Relaxed point defects in Ti8N7 (P4332)

Each is one defect in a periodic cell, named by the atoms that it adds and removes. Nearby atoms may have rearranged, and its site needn't be the most stable one. Unless it was free, the lattice is the bulk crystal's, which may come from another functional.

Cu in place of one Ti atom (CuN28Ti31), relaxed in PBEsol:
60
Lattice="8.4101 0 0 0 8.4101 0 8.4101 8.4101 8.4101" pbc="T T T"
Ti 1.094 7.38 0.931
N 5.266 1.062 1.042
N 3.229 3.139 1.04
Ti 5.231 3.129 1.036
N 3.152 7.367 1.045
Ti 5.243 7.375 1.033
Cu 8.761 3.145 1.052
Ti 3.124 5.244 1.071
N 5.278 5.239 1.051
N 1.066 5.291 1.063
Ti 7.406 5.38 1.071
N 7.389 7.359 1.067
Ti 7.396 9.341 1.081
N 1.076 9.449 1.053
Ti 3.131 9.47 1.147
Ti 5.281 5.224 3.048
Ti 3.18 3.17 3.134
Ti 9.464 5.12 3.112
N 3.145 9.453 3.143
Ti 5.279 9.483 3.132
Ti 9.454 9.591 3.115
N 5.275 3.159 3.152
N 3.164 5.259 3.159
N 7.373 5.259 3.157
Ti 3.265 7.334 3.161
N 5.262 7.344 3.166
Ti 7.259 7.34 3.183
N 7.376 9.458 3.151
N 9.471 11.565 3.162
Ti 7.345 11.584 3.27
Ti 11.545 9.449 5.142
Ti 7.477 5.287 5.237
N 9.473 5.264 5.239
Ti 11.467 5.262 5.229
N 7.371 7.353 5.248
Ti 7.39 9.441 5.236
N 11.572 7.355 5.252
Ti 13.653 7.463 5.282
N 9.478 9.462 5.254
N 13.659 9.463 5.271
Ti 9.496 11.538 5.284
Ti 13.646 11.461 5.276
N 7.359 11.577 5.257
N 11.573 11.558 5.268
Ti 9.493 7.388 5.359
Ti 7.359 11.596 7.246
Ti 11.596 15.658 7.346
Ti 7.358 15.75 7.342
N 9.489 7.377 7.36
N 13.669 7.358 7.352
N 7.378 9.478 7.373
Ti 9.378 9.514 7.38
Ti 13.786 9.48 7.385
N 9.487 11.559 7.369
N 13.676 11.561 7.364
Ti 11.585 11.662 7.373
Ti 9.465 13.616 7.382
N 7.366 13.664 7.356
N 11.587 13.656 7.352
Ti 13.701 13.641 7.465

Cu in place of one N atom (CuN27Ti32), relaxed in PBEsol:
60
Lattice="8.4101 0 0 0 8.4101 0 8.4101 8.4101 8.4101" pbc="T T T"
N 5.256 1.056 1.047
Ti 1.155 3.102 1.01
N 3.157 3.129 1.034
Ti 5.154 3.116 1.03
N 5.265 5.242 1.047
N 1.043 5.252 1.033
Ti 1.076 7.392 0.953
Ti 5.235 7.384 1.031
Ti 3.151 5.274 1.059
Ti 7.358 5.359 1.061
N 3.149 7.363 1.056
N 7.365 7.357 1.07
Ti 7.366 9.356 1.084
N 9.461 9.457 1.056
Ti 3.146 9.428 1.156
Ti 9.435 5.125 2.963
Ti 5.275 5.218 3.035
N 5.266 3.146 3.143
N 9.448 3.144 3.129
N 7.348 5.248 3.145
Ti 5.278 9.482 3.129
N 7.363 9.457 3.15
Ti 9.436 9.56 3.121
N 3.168 5.253 3.15
Ti 3.238 7.312 3.186
Ti 7.274 7.326 3.2
N 5.256 7.351 3.162
N 11.558 9.443 3.155
Ti 11.577 11.59 3.181
Ti 7.339 11.586 3.26
Cu 9.461 5.322 5.19
Ti 11.712 5.261 5.231
Ti 7.361 9.454 5.239
Ti 11.564 9.451 5.154
Ti 7.21 5.282 5.252
N 7.345 7.363 5.259
N 11.575 7.367 5.264
Ti 13.647 7.478 5.294
N 9.47 9.48 5.261
N 13.658 9.465 5.27
Ti 9.489 11.426 5.294
Ti 13.645 11.453 5.276
N 7.335 11.58 5.257
N 11.583 11.561 5.26
Ti 9.487 7.55 5.388
Ti 7.342 11.604 7.252
Ti 11.58 11.671 7.319
N 11.587 13.665 7.343
Ti 7.346 15.742 7.333
Ti 11.584 15.662 7.337
N 9.475 7.384 7.368
N 13.657 7.369 7.367
Ti 9.357 9.502 7.41
Ti 13.769 9.483 7.397
N 15.766 9.479 7.383
N 9.461 11.555 7.368
N 13.666 11.552 7.37
N 15.75 13.662 7.362
Ti 9.434 13.629 7.497
Ti 13.688 13.647 7.47
